Trigonal NaBe4As3 from first principles

The starting structure is a guess, made by putting other elements into another crystal's structure, and relaxing or resizing it with learned potentials.

Quantum ESPRESSO relaxed the cell in PBEsol, with GBRV 1.5 ultrasoft PBEsol pseudopotentials, cutoffs of 45 Ry for the orbitals and 360 Ry for the density, and Gaussian smearing of 0.1 eV. That geometry also served for the hybrid HSE06 (VASP). A copy was also relaxed with the machine-learned potential PET-MAD-S 1.6 and r2SCAN (VASP).

Computing times, on virtual CPUs of a shared Intel Xeon server
Method | k-points | One run
PBEsol (Quantum ESPRESSO) | 8×8×8 | 2.3 min on 4 CPUs
r2SCAN (VASP) | 8×8×8 | not given
mBEEF (VASP) | 8×8×8 | not given
HSE06 (VASP) | 8×8×8 | not given
PET-MAD-S 1.6 | n/a | under 1 s on 1 CPU
One run is the wall time to compute the 8-atom cell from scratch, at fixed geometry with those k-points, plus any analysis of its bands, orbitals and charges, which differs between methods. HSE06 (VASP) takes its exact exchange from every second k-point along each axis.

The crystal is trigonal, R-3m (No. 166, hexagonal axes), with a = 3.758 Å, c = 31.041 Å. Its sites are Be 6c (0, 0, 0.1976), 6c (0, 0, 0.4180); Na 3a (0, 0, 0); As 3b (0, 0, 1/2), 6c (0, 0, 0.2674). Be has 4 As at 2.17 to 2.54 Å.

At 0 K, PBEsol finds no imaginary vibration at the zone centre.

Property | PBEsol | HSE06 | PET-MAD-S 1.6 | r2SCAN
Band gap (eV) | 0.37 | 1.07 | n/a | 0.89
Formation energy (eV/atom) | −0.192 | n/a | −0.302 | −0.306
Volume per atom (Å³) | 15.82 | n/a | 15.76 | 16.01
Bulk modulus (GPa) | 61 | n/a | 63 | n/a
Harmonic-mean electron mass (m_e) | 0.319 | n/a | n/a | 0.320
Harmonic-mean hole mass (m_e) | 0.32 | n/a | n/a | 0.34
Shear modulus (GPa) | 42 | n/a | 50 | n/a
Debye temperature from elasticity (K) | 439 | n/a | 478 | n/a
Highest TO phonon at Γ (cm⁻¹) | 618 | n/a | 608 | n/a

In PBEsol the gap is indirect; the valence edge is mainly As p; the conduction edge is mainly Be p and Be s. Hartree-Fock in the program VASP has no result, as it failed a test of convergence.